Relaxed point defects in YMg3N3 (P63/mmc)

Each is one defect in a periodic cell, named by the atoms that it adds and removes. Nearby atoms may have rearranged, and its site needn't be the most stable one. Unless it was free, the lattice is the bulk crystal's, which may come from another functional.

N in place of one Y atom (Mg54N55Y17, charge -2, atomic moments summing to 1.4 μB), loosely relaxed in r2SCAN:
126
Lattice="10.3904 0 0 5.1952 8.9983 0 0 0 17.6898" pbc="T T T"
Y 10.384 5.997 0.02
Y 13.899 6.082 0.005
Y 12.217 8.997 0.005
N 1.316 0.757 0.888
N 5.159 1.014 1.368
N 3.457 3.962 1.369
N 6.896 3.982 1.382
N 10.386 3.956 1.394
N 8.619 7.017 1.395
N 12.121 6.998 1.428
N 8.5 1.071 1.553
N 5.177 6.826 1.553
N 1.911 1.107 1.987
Mg 10.222 1.985 2.305
Mg 12.161 4.934 2.319
Mg 8.59 4.959 2.312
Mg 6.83 7.861 2.304
Mg 10.353 8.066 2.319
Mg 13.979 8.072 2.264
Mg 6.856 2.025 2.354
Mg 3.674 2.122 2.418
Mg 5.182 4.925 2.355
Mg 12.129 7.003 4.241
Mg 1.739 1.005 4.253
Mg 8.608 0.994 4.299
Mg 10.379 3.988 4.348
Mg 5.165 6.959 4.3
Mg 8.643 6.996 4.348
N 6.888 2.003 4.436
N 10.361 1.984 4.378
Mg 6.913 3.992 4.445
N 5.179 4.965 4.437
N 8.644 4.991 4.391
N 12.104 4.998 4.397
N 6.898 7.981 4.378
N 10.38 7.983 4.396
N 13.851 7.997 4.382
Mg 5.187 0.979 4.522
N 3.476 2.007 4.453
Mg 3.441 4.004 4.522
Mg 10.377 1.974 6.435
Mg 6.898 8.001 6.435
Mg 13.838 7.99 6.435
Mg 3.42 1.975 6.482
Mg 6.941 1.99 6.476
Mg 5.194 5.016 6.477
Mg 8.662 5.002 6.463
Mg 12.075 5.031 6.464
Mg 10.394 7.943 6.464
N 1.715 0.99 7.427
N 5.184 0.982 7.394
N 8.643 0.993 7.428
N 3.442 3.999 7.395
N 6.922 3.996 7.413
N 10.374 4 7.421
N 5.181 6.99 7.428
N 8.651 6.985 7.423
N 12.102 6.988 7.451
Y 5.182 2.993 8.81
Y 8.653 2.988 8.839
Y 12.106 2.989 8.833
Y 6.913 6 8.839
Y 13.846 5.999 8.842
Y 8.642 8.993 8.833
Y 12.118 8.994 8.843
Y 15.573 8.993 8.833
Y 10.377 5.99 8.867
N 3.46 2 10.219
N 6.912 2 10.228
N 10.384 1.994 10.215
N 5.186 4.988 10.227
N 6.917 7.998 10.213
N 13.849 7.997 10.23
N 8.641 4.991 10.266
N 12.123 4.988 10.259
N 10.38 8.007 10.258
Mg 5.179 1.038 11.215
Mg 8.678 0.991 11.247
Mg 3.487 3.969 11.216
Mg 6.875 3.972 11.205
Mg 10.39 3.951 11.195
Mg 5.196 7.022 11.247
Mg 8.615 7.026 11.196
Mg 12.139 7.01 11.203
Mg 1.703 0.984 11.257
Mg 8.642 4.991 13.149
N 10.379 4.024 13.221
Mg 12.116 4.991 13.203
N 8.673 6.979 13.221
N 12.094 6.985 13.242
Mg 10.379 8 13.202
N 1.706 0.987 13.302
N 5.19 1.006 13.274
N 8.669 0.986 13.293
N 3.465 3.995 13.276
N 6.913 3.993 13.264
N 5.187 7.018 13.293
Mg 3.429 1.981 13.409
Mg 6.946 1.985 13.363
Mg 5.19 5.026 13.365
Mg 13.822 7.982 13.403
Mg 10.383 2.029 13.469
Mg 6.947 7.979 13.471
Mg 5.226 0.95 15.333
Mg 6.969 4.025 15.33
Mg 3.433 4.053 15.335
Mg 10.348 4.092 15.285
Mg 8.717 6.917 15.285
Mg 12.064 6.966 15.318
Mg 1.589 0.918 15.424
Mg 8.756 0.92 15.404
Mg 5.173 7.126 15.405
N 10.367 2.169 16.04
N 7.06 7.895 16.037
N 13.715 7.919 16.133
N 6.936 1.984 16.246
N 5.185 5.018 16.246
N 3.444 1.989 16.251
N 8.664 5.003 16.293
N 12.09 4.996 16.288
N 10.371 7.976 16.288
Y 8.68 2.928 17.631
Y 5.19 2.998 17.641
Y 12.071 3.021 17.559
Y 6.876 6.056 17.631
Y 8.652 8.943 17.559

N in place of one Y atom (Mg54N55Y17, charge -4), loosely relaxed in r2SCAN:
126
Lattice="10.3904 0 0 5.1952 8.9983 0 0 0 17.6898" pbc="T T T"
Y 8.706 2.883 0.046
Y 10.361 5.979 0.043
Y 6.848 6.096 0.044
N 5.203 1.027 1.395
N 3.495 3.986 1.393
N 6.909 3.985 1.381
N 10.405 3.985 1.449
N 8.657 7.011 1.443
N 12.126 6.996 1.423
N 1.873 1.077 1.557
N 8.568 1.152 1.714
N 5.29 6.837 1.716
Mg 14.055 8.107 2.141
Mg 10.443 1.891 2.274
Mg 8.597 4.963 2.321
Mg 12.198 4.977 2.299
Mg 6.87 8.09 2.277
Mg 10.41 8.067 2.299
Mg 3.524 2.03 2.351
Mg 6.848 2.039 2.355
Mg 5.193 4.904 2.356
Mg 8.644 1.026 4.107
Mg 5.216 6.966 4.107
Mg 12.187 7.031 4.205
Mg 1.761 1.012 4.277
Mg 10.407 3.986 4.252
Mg 8.661 7.012 4.265
Mg 5.205 0.994 4.445
N 3.489 2.008 4.443
N 6.91 2.011 4.447
N 10.408 1.995 4.394
Mg 3.468 4.002 4.447
N 5.202 4.97 4.447
N 8.67 5 4.399
N 12.131 5.016 4.386
N 6.938 8.008 4.396
N 10.415 7.989 4.387
N 13.901 8.02 4.353
Mg 6.936 3.999 4.466
Mg 10.377 1.985 6.427
Mg 12.095 5.034 6.449
Mg 6.911 7.99 6.429
Mg 10.415 7.952 6.45
Mg 13.903 8.021 6.39
Mg 3.448 1.985 6.475
Mg 6.98 1.969 6.467
Mg 8.702 5.016 6.463
Mg 5.2 5.053 6.467
N 5.204 0.987 7.425
N 3.461 4.005 7.423
N 6.945 4.004 7.426
N 1.737 0.997 7.457
N 8.67 0.999 7.475
N 10.396 4.01 7.463
N 5.204 7.001 7.476
N 8.675 6.99 7.46
N 12.124 6.994 7.467
Y 3.469 -0.001 8.846
Y 6.947 0.001 8.845
Y 1.739 2.998 8.846
Y 5.209 3.004 8.813
Y 3.477 6.007 8.845
Y 0.011 0.002 8.855
Y 8.663 2.99 8.861
Y 6.926 6.001 8.859
Y 10.395 5.998 8.875
N 3.486 2.009 10.239
N 6.93 2.007 10.245
N 10.402 1.997 10.245
N 5.206 4.994 10.243
N 6.933 8.004 10.246
N 13.862 7.999 10.238
N 8.655 4.993 10.282
N 12.139 4.991 10.282
N 10.395 8.013 10.281
Mg 5.214 1.057 11.239
Mg 3.527 3.981 11.239
Mg 10.386 3.957 11.221
Mg 8.622 7.009 11.221
Mg 12.158 7.016 11.215
Mg 1.737 0.999 11.273
Mg 8.684 0.969 11.296
Mg 6.886 3.974 11.259
Mg 5.183 7.029 11.297
Mg 8.656 4.992 13.25
Mg 12.126 4.971 13.199
N 12.061 6.961 13.229
Mg 10.37 8.01 13.199
N 1.744 1.003 13.317
N 5.216 1.01 13.302
N 8.697 0.976 13.342
N 3.485 4.006 13.302
N 6.924 3.995 13.322
N 10.387 4.01 13.252
N 5.194 7.04 13.344
N 8.668 6.984 13.252
Mg 3.467 1.997 13.452
Mg 6.977 1.981 13.488
Mg 10.405 2.017 13.48
Mg 5.206 5.047 13.496
Mg 6.952 7.996 13.481
Mg 13.782 7.955 13.566
Mg 10.378 4.058 15.346
Mg 11.873 6.852 15.286
Mg 8.706 6.952 15.346
Mg 1.642 0.944 15.447
Mg 5.211 0.918 15.381
Mg 3.4 4.043 15.38
Mg 7.001 4.038 15.408
Mg 8.844 0.916 15.496
Mg 5.218 7.197 15.496
N 13.52 7.807 15.796
N 10.432 2.162 16.116
N 7.091 7.947 16.117
N 3.469 1.999 16.25
N 6.969 1.976 16.258
N 5.196 5.04 16.251
N 8.677 5.005 16.306
N 12.067 4.979 16.294
N 10.347 7.955 16.293
N 14.357 8.278 16.988
Y 13.861 6.116 17.625
Y 12.235 8.941 17.629
Y 12.086 2.941 17.68
Y 5.198 2.996 17.668
Y 8.597 8.991 17.679

N in place of one Y atom (Mg54N55Y17, charge -1, atomic moments summing to 0.7 μB), loosely relaxed in r2SCAN:
126
Lattice="10.3904 0 0 5.1952 8.9983 0 0 0 17.6898" pbc="T T T"
Y 7.037 0 0.009
Y 10.387 6.003 0.025
Y 13.908 6.102 0.001
N 1.248 0.719 0.832
N 5.141 1.004 1.369
N 3.434 3.94 1.374
N 6.895 3.983 1.386
N 10.389 3.96 1.392
N 8.624 7.016 1.39
N 12.125 6.998 1.425
N 5.181 6.822 1.547
N 8.496 1.077 1.553
N 1.821 1.066 1.867
Mg 12.15 4.939 2.329
Mg 8.6 4.964 2.326
Mg 10.355 8.057 2.329
Mg 13.989 8.079 2.282
Mg 6.848 2.023 2.363
Mg 3.671 2.106 2.409
Mg 10.124 2.06 2.362
Mg 5.176 4.92 2.362
Mg 6.854 7.707 2.365
Mg 1.701 0.993 4.322
Mg 8.591 0.99 4.35
Mg 12.134 7.006 4.258
N 3.444 1.988 4.428
N 6.876 2.006 4.441
N 10.345 1.996 4.394
Mg 10.382 4.007 4.408
N 5.174 4.958 4.439
N 8.641 4.993 4.401
N 12.108 5.002 4.402
Mg 5.15 6.952 4.356
Mg 8.665 6.993 4.415
N 6.903 7.973 4.385
N 10.388 7.987 4.402
N 13.852 8.001 4.396
Mg 5.176 0.98 4.527
Mg 3.435 3.994 4.517
Mg 6.913 3.993 4.455
Mg 3.417 1.975 6.479
Mg 6.928 1.995 6.486
Mg 10.364 1.982 6.458
Mg 5.188 5.004 6.485
Mg 8.65 4.995 6.478
Mg 12.089 5.037 6.47
Mg 6.898 7.993 6.457
Mg 10.408 7.952 6.471
Mg 13.832 7.989 6.453
N 1.71 0.989 7.41
N 5.179 0.983 7.389
N 8.639 0.995 7.425
N 3.441 3.995 7.391
N 6.919 3.996 7.419
N 10.374 4.002 7.413
N 5.182 6.987 7.42
N 8.651 6.986 7.409
N 12.104 6.989 7.456
Y 5.179 2.991 8.81
Y 8.649 2.987 8.845
Y 12.109 2.991 8.831
Y 6.911 5.998 8.843
Y 13.845 5.999 8.845
Y 8.645 8.994 8.831
Y 12.118 8.994 8.847
Y 15.573 8.994 8.836
Y 10.379 5.992 8.864
N 3.46 2 10.217
N 6.913 2 10.232
N 10.386 1.994 10.219
N 5.187 4.99 10.229
N 6.918 8 10.214
N 13.849 7.997 10.231
N 8.643 4.992 10.267
N 12.124 4.988 10.255
N 10.38 8.008 10.254
Mg 1.717 0.989 11.244
Mg 5.18 1.036 11.21
Mg 8.677 0.988 11.239
Mg 3.486 3.971 11.211
Mg 6.878 3.973 11.199
Mg 10.396 3.957 11.188
Mg 5.195 7.024 11.238
Mg 8.622 7.026 11.187
Mg 12.136 7.007 11.2
Mg 8.645 4.991 13.133
N 10.383 4.02 13.222
Mg 12.122 4.991 13.2
N 8.674 6.982 13.219
N 12.096 6.986 13.241
Mg 10.382 8.004 13.194
N 1.717 0.991 13.297
N 5.198 1.009 13.267
N 8.677 0.988 13.292
Mg 6.953 1.988 13.335
N 3.472 4 13.267
N 6.918 3.995 13.256
Mg 5.199 5.029 13.332
N 5.192 7.022 13.29
Mg 3.44 1.987 13.394
Mg 10.392 2.022 13.41
Mg 6.949 7.985 13.425
Mg 13.826 7.983 13.384
Mg 5.25 0.962 15.317
Mg 6.969 4.022 15.315
Mg 3.463 4.068 15.315
Mg 10.344 4.089 15.274
Mg 8.716 6.915 15.273
Mg 12.073 6.977 15.309
Mg 1.608 0.928 15.413
Mg 8.765 0.922 15.4
Mg 5.18 7.13 15.396
N 10.39 2.164 16.093
N 7.067 7.907 16.073
N 13.723 7.923 16.142
N 3.454 1.997 16.246
N 6.945 1.987 16.253
N 5.192 5.021 16.252
N 8.667 5.002 16.291
N 12.097 5.005 16.276
N 10.378 7.978 16.282
Y 12.089 3.085 17.513
Y 8.697 8.936 17.524
Y 8.675 2.937 17.635
Y 5.196 2.998 17.635
Y 6.882 6.045 17.62

N in place of one Y atom (Mg54N55Y17, charge -3, atomic moments summing to 0.7 μB), loosely relaxed in r2SCAN:
126
Lattice="10.3904 0 0 5.1952 8.9983 0 0 0 17.6898" pbc="T T T"
Y 6.97 0.001 0.004
Y 10.346 6.033 0.004
Y 3.282 0.01 0.054
N 1.682 1.405 1.085
N 5.139 1.021 1.381
N 3.448 3.986 1.355
N 6.889 3.966 1.38
N 10.359 4.026 1.372
N 8.645 6.899 1.39
N 12.127 7.017 1.426
N 5.195 6.805 1.524
N 8.542 1.08 1.562
N 1.988 0.548 2.081
Mg 10.367 1.961 2.218
Mg 14.037 8.072 2.246
Mg 6.851 2.025 2.327
Mg 3.521 2.071 2.346
Mg 5.155 4.911 2.34
Mg 8.63 4.94 2.302
Mg 12.138 4.951 2.282
Mg 10.317 8.033 2.316
Mg 6.898 7.616 2.429
Mg 1.735 0.855 4.199
Mg 8.634 1.011 4.182
Mg 12.141 7.011 4.19
N 10.41 1.953 4.339
Mg 10.398 3.95 4.311
Mg 5.17 0.983 4.426
N 3.434 1.975 4.418
N 6.89 1.983 4.415
Mg 6.91 3.974 4.412
N 5.162 4.927 4.431
N 8.658 4.937 4.397
N 12.103 5.002 4.373
Mg 5.139 6.924 4.385
N 10.385 7.979 4.395
N 13.858 8.006 4.375
Mg 3.422 3.972 4.466
Mg 8.686 6.933 4.463
N 6.916 7.838 4.485
Mg 10.393 1.94 6.399
Mg 12.077 5.036 6.439
Mg 13.82 8.019 6.429
Mg 3.404 1.948 6.454
Mg 6.942 1.962 6.456
Mg 8.665 4.948 6.466
Mg 5.186 4.976 6.474
Mg 6.902 7.958 6.485
Mg 10.422 7.971 6.462
N 1.714 0.97 7.446
N 5.181 0.975 7.41
N 8.646 0.985 7.444
N 3.437 3.984 7.394
N 6.919 3.978 7.418
N 10.379 3.985 7.421
N 5.172 6.974 7.439
N 8.663 6.968 7.425
N 12.106 6.992 7.455
Y 5.177 2.98 8.809
Y 8.655 2.973 8.832
Y 12.104 2.988 8.816
Y 6.911 5.98 8.848
Y 10.375 5.988 8.85
Y 13.843 5.994 8.831
Y 8.639 8.99 8.841
Y 15.575 8.992 8.841
Y 12.114 8.994 8.86
N 3.455 2 10.206
N 6.91 1.998 10.229
N 10.38 1.995 10.211
N 5.186 4.986 10.23
N 12.117 4.988 10.235
N 6.914 7.994 10.227
N 13.847 7.996 10.231
N 8.638 4.989 10.253
N 10.375 8.003 10.258
Mg 5.162 1.051 11.236
Mg 3.469 3.97 11.218
Mg 6.885 3.962 11.215
Mg 10.388 3.965 11.195
Mg 5.179 7.021 11.24
Mg 8.622 7.017 11.196
Mg 12.133 7.002 11.205
Mg 1.711 1.022 11.257
Mg 8.675 1.002 11.259
N 10.371 4.048 13.213
Mg 8.631 5.017 13.201
N 8.656 7.008 13.232
N 12.091 7.015 13.235
Mg 10.372 8.018 13.218
N 1.706 1.015 13.297
N 5.177 1.017 13.288
N 8.663 1.006 13.298
N 3.463 4.028 13.259
N 6.911 3.999 13.27
Mg 12.111 5.02 13.269
N 5.186 7.034 13.288
Mg 6.929 1.986 13.406
Mg 5.195 5.041 13.352
Mg 6.931 8.012 13.402
Mg 13.822 8.002 13.418
Mg 3.429 2.016 13.504
Mg 10.378 2.052 13.502
Mg 6.958 4.031 15.34
Mg 3.462 4.105 15.314
Mg 10.321 4.132 15.272
Mg 8.689 7.009 15.319
Mg 12.047 7.016 15.318
Mg 1.607 0.934 15.42
Mg 5.169 0.944 15.373
Mg 8.744 0.939 15.414
Mg 5.183 7.156 15.41
N 10.362 2.189 16.012
N 3.459 2.058 16.123
N 7.025 7.944 16.137
N 13.719 7.95 16.128
N 5.191 5.041 16.239
N 12.094 5.071 16.186
N 6.931 1.998 16.256
N 8.647 5.03 16.255
N 10.366 8.007 16.295
Y 12.063 3.1 17.457
Y 5.162 2.995 17.634
Y 6.878 6.032 17.638
Y 8.686 2.936 17.656
Y 13.89 6.103 17.676

N in place of one Mg atom (Mg53N55Y18, charge +1), loosely relaxed in r2SCAN:
126
Lattice="10.3904 0 0 5.1952 8.9983 0 0 0 17.6898" pbc="T T T"
Y 10.377 0.013 0.022
Y 5.21 3.005 0.007
Y 8.656 2.988 0.023
Y 13.862 6.018 0.008
Y 1.751 3.013 0.084
N 1.741 0.999 1.418
N 5.193 1.006 1.402
N 8.652 1 1.417
N 3.467 4.007 1.418
N 6.927 4.017 1.397
N 10.391 4.015 1.416
N 5.208 6.999 1.396
N 8.655 7.002 1.38
N 12.121 7.002 1.401
Mg 3.475 1.993 2.374
Mg 6.92 1.997 2.368
Mg 10.382 2 2.374
Mg 5.195 5.004 2.368
Mg 8.657 5.006 2.365
Mg 12.118 5.02 2.374
Mg 6.928 8 2.366
Mg 10.393 8.006 2.355
Mg 13.845 8 2.367
Mg 1.721 0.997 4.43
Mg 5.183 0.993 4.421
Mg 8.643 0.997 4.437
N 3.454 1.994 4.423
N 6.909 1.997 4.423
N 10.376 1.997 4.419
Mg 3.448 3.997 4.424
Mg 6.914 3.999 4.432
Mg 10.377 4.001 4.431
N 5.18 4.996 4.422
N 8.643 5.002 4.424
N 12.107 5.002 4.423
Mg 5.183 6.997 4.43
Mg 8.648 6.999 4.415
Mg 12.106 7 4.418
N 6.916 7.992 4.424
N 10.375 7.995 4.426
N 13.838 7.993 4.422
Mg 3.464 1.984 6.474
Mg 6.898 1.981 6.481
Mg 10.375 1.995 6.466
Mg 5.18 4.995 6.48
Mg 8.644 5.008 6.484
Mg 12.105 5.014 6.475
Mg 6.925 7.986 6.484
Mg 10.381 7.994 6.499
Mg 13.819 7.987 6.479
N 1.729 0.983 7.411
N 8.63 0.984 7.405
N 3.451 3.996 7.425
N 6.9 4.005 7.444
N 10.372 4.01 7.414
N 5.184 6.98 7.443
N 5.171 0.994 7.455
N 8.641 6.99 7.481
N 12.103 6.985 7.458
Y 10.356 0.001 8.806
Y 5.18 2.991 8.844
Y 8.633 2.97 8.802
Y 12.115 2.996 8.771
Y 6.902 5.989 8.847
Y 13.839 5.994 8.844
Y 3.437 0.003 8.863
Y 10.376 5.98 8.867
Y 12.111 8.997 8.88
N 10.354 1.986 10.038
N 3.416 2.008 10.309
N 6.903 2.002 10.252
N 5.199 5.004 10.264
N 12.101 4.959 10.307
N 10.374 7.993 10.278
N 13.839 7.982 10.252
N 8.682 4.961 10.355
N 6.906 8.042 10.355
Mg 1.587 1.111 11.134
Mg 10.412 3.822 11.141
Mg 5.159 0.998 11.207
Mg 8.732 1.045 11.25
Mg 3.477 4.013 11.198
Mg 6.927 3.97 11.198
Mg 5.167 7.017 11.195
Mg 8.647 6.997 11.202
Mg 12.098 6.974 11.209
N 10.993 2.357 12.82
Mg 8.66 4.972 13.229
Mg 6.897 8.026 13.229
N 5.128 0.987 13.278
N 8.608 0.975 13.251
N 1.499 1.469 13.335
Mg 6.905 1.968 13.254
Mg 3.512 2.095 13.31
N 10.682 3.568 13.35
N 3.532 4.045 13.278
N 6.959 3.976 13.264
Mg 5.257 5.038 13.267
Mg 12.225 5.003 13.318
N 5.188 7.043 13.262
N 8.641 6.996 13.262
N 12.072 6.957 13.279
Mg 10.376 7.997 13.267
Mg 13.813 8.002 13.251
Mg 5.202 1.002 15.343
Mg 8.756 1.061 15.257
Mg 6.952 3.985 15.327
Mg 5.19 7.036 15.325
Mg 8.651 7.002 15.323
Mg 12.122 7.014 15.345
Mg 1.662 1.122 15.433
Mg 10.456 3.89 15.438
Mg 3.506 4.029 15.362
N 8.705 4.981 16.195
N 6.929 8.057 16.196
N 3.464 2.023 16.251
N 6.933 2.015 16.283
N 5.222 5.021 16.272
N 12.138 4.998 16.255
N 10.391 8.007 16.264
N 13.865 8.006 16.284
N 10.397 2.01 16.393
Y 3.473 0.007 17.685
Y 6.942 0.016 17.662
Y 6.92 6 17.683
Y 10.393 6.015 17.684

N in place of one Mg atom (Mg53N55Y18, charge +3), loosely relaxed in r2SCAN:
126
Lattice="10.3904 0 0 5.1952 8.9983 0 0 0 17.6898" pbc="T T T"
Y 1.745 3.007 0.057
Y 8.649 3.008 0.058
Y 5.197 8.988 0.06
N 1.737 0.998 1.401
N 5.193 1 1.369
N 8.65 0.996 1.398
N 3.47 4.003 1.375
N 6.917 4.003 1.378
N 10.391 4.006 1.398
N 5.194 6.987 1.377
N 8.653 6.997 1.368
N 12.123 6.997 1.369
Mg 3.476 1.991 2.366
Mg 6.914 1.99 2.365
Mg 10.389 2 2.381
Mg 5.193 4.998 2.366
Mg 8.66 5.014 2.364
Mg 12.12 5.014 2.365
Mg 6.938 7.994 2.365
Mg 10.389 7.997 2.356
Mg 13.841 7.992 2.365
Mg 1.732 0.998 4.422
Mg 5.194 0.996 4.421
Mg 8.655 0.998 4.422
N 3.465 1.997 4.421
N 6.92 1.997 4.421
N 10.387 1.998 4.424
Mg 3.461 3.998 4.422
Mg 6.926 3.998 4.422
Mg 10.388 4.002 4.421
N 5.192 4.998 4.425
N 8.654 5.002 4.419
N 12.12 5.002 4.421
Mg 5.193 7 4.422
Mg 8.66 7.001 4.421
Mg 12.117 7 4.422
N 6.926 7.994 4.421
N 10.387 7.997 4.422
N 13.848 7.994 4.421
Mg 3.475 1.99 6.476
Mg 6.913 1.991 6.476
Mg 10.39 2 6.468
Mg 5.196 4.998 6.485
Mg 8.659 5.016 6.474
Mg 12.121 5.016 6.476
Mg 6.939 7.991 6.476
Mg 10.389 7.998 6.487
Mg 13.838 7.992 6.476
N 1.74 0.993 7.443
N 8.647 0.994 7.442
N 10.389 4.012 7.44
N 5.193 1.002 7.473
N 3.467 4.001 7.469
N 6.924 4.001 7.471
N 5.192 6.993 7.468
N 8.655 6.996 7.475
N 12.123 6.997 7.474
Y 10.389 0 8.784
Y 5.197 3.006 8.847
Y 8.664 3 8.786
Y 12.123 3.003 8.786
Y 3.468 5.999 8.848
Y 6.922 6 8.849
Y 10.393 6.012 8.86
Y 8.67 8.994 8.86
Y 12.114 8.995 8.86
N 10.394 2 10.153
N 3.438 1.996 10.342
N 6.96 1.996 10.347
N 5.198 5.002 10.264
N 8.682 4.981 10.343
N 12.103 4.981 10.349
N 6.921 8.031 10.346
N 10.395 8.003 10.28
N 13.865 8.031 10.347
Mg 1.641 1.059 11.095
Mg 8.757 1.058 11.096
Mg 10.392 3.89 11.093
Mg 5.197 1.003 11.204
Mg 3.47 4.004 11.202
Mg 6.927 4.005 11.203
Mg 5.198 6.997 11.202
Mg 8.663 7.003 11.202
Mg 12.124 7.004 11.205
N 5.198 1.007 13.266
N 1.21 1.311 13.266
N 9.194 1.308 13.267
N 10.396 2.001 13.267
Mg 3.459 2.055 13.27
Mg 6.932 2.055 13.266
N 10.396 3.387 13.266
N 3.472 4.007 13.267
N 6.928 4.006 13.269
Mg 5.199 5.003 13.265
Mg 8.62 4.973 13.268
Mg 12.167 4.973 13.265
N 5.199 6.998 13.267
N 8.663 7.003 13.264
N 12.129 7.004 13.266
Mg 6.883 7.979 13.261
Mg 10.395 8.004 13.266
Mg 13.905 7.982 13.27
Mg 5.198 1.001 15.327
Mg 3.467 4.005 15.332
Mg 6.927 4.003 15.334
Mg 5.198 6.999 15.333
Mg 8.665 7.005 15.326
Mg 12.123 7.004 15.328
Mg 1.637 1.058 15.439
Mg 8.76 1.06 15.438
Mg 10.395 3.888 15.437
N 3.437 1.993 16.183
N 6.959 1.992 16.185
N 8.687 4.983 16.183
N 12.1 4.983 16.186
N 6.924 8.031 16.187
N 13.863 8.033 16.186
N 5.197 5.002 16.266
N 10.393 8.003 16.257
N 10.394 2.003 16.39
Y 5.198 3.006 17.685
Y 3.469 5.998 17.684
Y 6.924 5.995 17.682
Y 10.391 6.011 17.677
Y 8.666 8.997 17.676
Y 12.115 8.996 17.675

N in place of one Mg atom (Mg53N55Y18, charge -1, atomic moments summing to 1.4 μB), loosely relaxed in r2SCAN:
126
Lattice="10.3904 0 0 5.1952 8.9983 0 0 0 17.6898" pbc="T T T"
Y 1.753 2.919 0.09
Y 8.629 2.911 0.09
Y 10.387 0.071 0.208
N 1.905 0.888 1.348
N 10.392 4.326 1.349
N 8.48 0.881 1.351
N 5.19 0.99 1.375
N 3.451 3.997 1.416
N 6.93 3.997 1.413
N 5.187 6.985 1.426
N 8.661 6.983 1.355
N 12.11 6.982 1.36
N 10.373 3.166 1.97
Mg 3.514 1.944 2.347
Mg 6.871 1.942 2.345
Mg 5.191 4.991 2.34
Mg 6.998 7.961 2.34
Mg 13.768 7.96 2.342
Mg 8.521 5.134 2.378
Mg 12.249 5.135 2.376
Mg 10.387 7.979 2.373
Mg 1.619 1.043 4.184
Mg 8.763 1.043 4.173
Mg 10.384 3.824 4.225
N 3.434 1.962 4.396
N 6.943 1.962 4.396
Mg 3.449 3.966 4.406
Mg 6.928 3.965 4.408
N 5.188 4.985 4.398
N 8.676 4.97 4.393
N 12.088 4.971 4.391
Mg 5.187 7.006 4.356
N 6.928 8.003 4.39
N 10.381 7.984 4.44
N 13.835 8.003 4.391
Mg 5.19 0.99 4.479
Mg 8.652 6.986 4.536
Mg 12.113 6.987 4.529
N 10.384 1.946 4.717
Mg 3.375 1.964 6.459
Mg 7.009 1.96 6.46
Mg 8.712 4.917 6.463
Mg 12.06 4.92 6.462
Mg 5.19 4.999 6.452
Mg 10.387 8 6.506
Mg 6.881 8.075 6.456
Mg 13.886 8.076 6.456
Mg 10.386 1.979 6.623
N 5.189 0.986 7.42
N 3.445 3.981 7.418
N 6.935 3.981 7.419
N 5.188 7.006 7.43
N 8.655 6.989 7.399
N 12.115 6.99 7.404
N 1.731 0.987 7.564
N 8.652 0.985 7.566
N 10.386 3.989 7.551
Y 5.193 2.986 8.805
Y 6.93 6 8.804
Y 10.388 5.987 8.847
Y 13.844 5.995 8.806
Y 1.737 2.997 8.902
Y 8.648 2.995 8.902
Y 5.196 8.978 8.908
Y 8.651 8.989 8.855
Y 12.121 8.992 8.856
N 5.195 4.994 10.219
N 3.474 1.997 10.281
N 6.915 1.998 10.285
N 10.389 1.995 10.336
N 8.65 5.004 10.273
N 12.128 5.003 10.276
N 6.932 7.98 10.287
N 10.39 7.991 10.273
N 13.849 7.981 10.286
Mg 1.749 0.987 11.226
Mg 5.193 1.003 11.21
Mg 8.64 0.987 11.228
Mg 3.495 4.014 11.218
Mg 6.894 4.017 11.219
Mg 10.388 4.019 11.227
Mg 5.195 6.951 11.216
Mg 8.656 6.985 11.208
Mg 12.125 6.986 11.208
Mg 10.389 1.997 13.201
N 1.727 0.997 13.291
N 5.195 1.002 13.266
N 8.663 0.996 13.293
Mg 3.457 1.997 13.274
Mg 6.931 1.997 13.268
N 3.466 3.997 13.281
N 6.925 3.997 13.282
N 10.39 3.992 13.291
Mg 8.659 4.993 13.291
Mg 12.12 4.992 13.288
N 5.195 6.994 13.277
N 8.656 6.994 13.256
N 12.125 6.994 13.256
Mg 6.923 7.992 13.26
Mg 10.389 7.994 13.275
Mg 13.855 7.992 13.261
Mg 5.194 4.998 13.379
Mg 5.193 1.004 15.312
Mg 3.423 3.979 15.344
Mg 6.963 3.976 15.345
Mg 8.636 7.004 15.298
Mg 12.144 7.003 15.299
Mg 5.194 7.069 15.345
Mg 1.697 0.988 15.358
Mg 8.695 0.989 15.359
Mg 10.387 3.967 15.362
N 10.392 7.995 16.187
N 3.456 2.012 16.281
N 6.934 2.009 16.284
N 5.193 4.994 16.255
N 8.653 4.999 16.262
N 12.121 4.997 16.259
N 6.927 7.99 16.256
N 13.854 7.991 16.258
N 10.391 2.01 16.38
Y 6.909 6.013 17.633
Y 13.855 6.012 17.632
Y 10.385 6.08 17.576
Y 5.191 2.989 17.674
Y 8.661 8.985 17.66
Y 12.113 8.986 17.66
